Relaxed crystal structures

BaNiTeO6 (P312), relaxed in r2SCANh:
{"group": "P312", "cell": {"a": 5.017, "c": 5.859}, "sites": [["Ba", "1a", 0, 0, 0], ["Ni", "1d", "1/3", "2/3", 0.5], ["Te", "1f", "2/3", "1/3", 0.5], ["O", "6l", 0.0083, 0.3853, 0.6817]]}
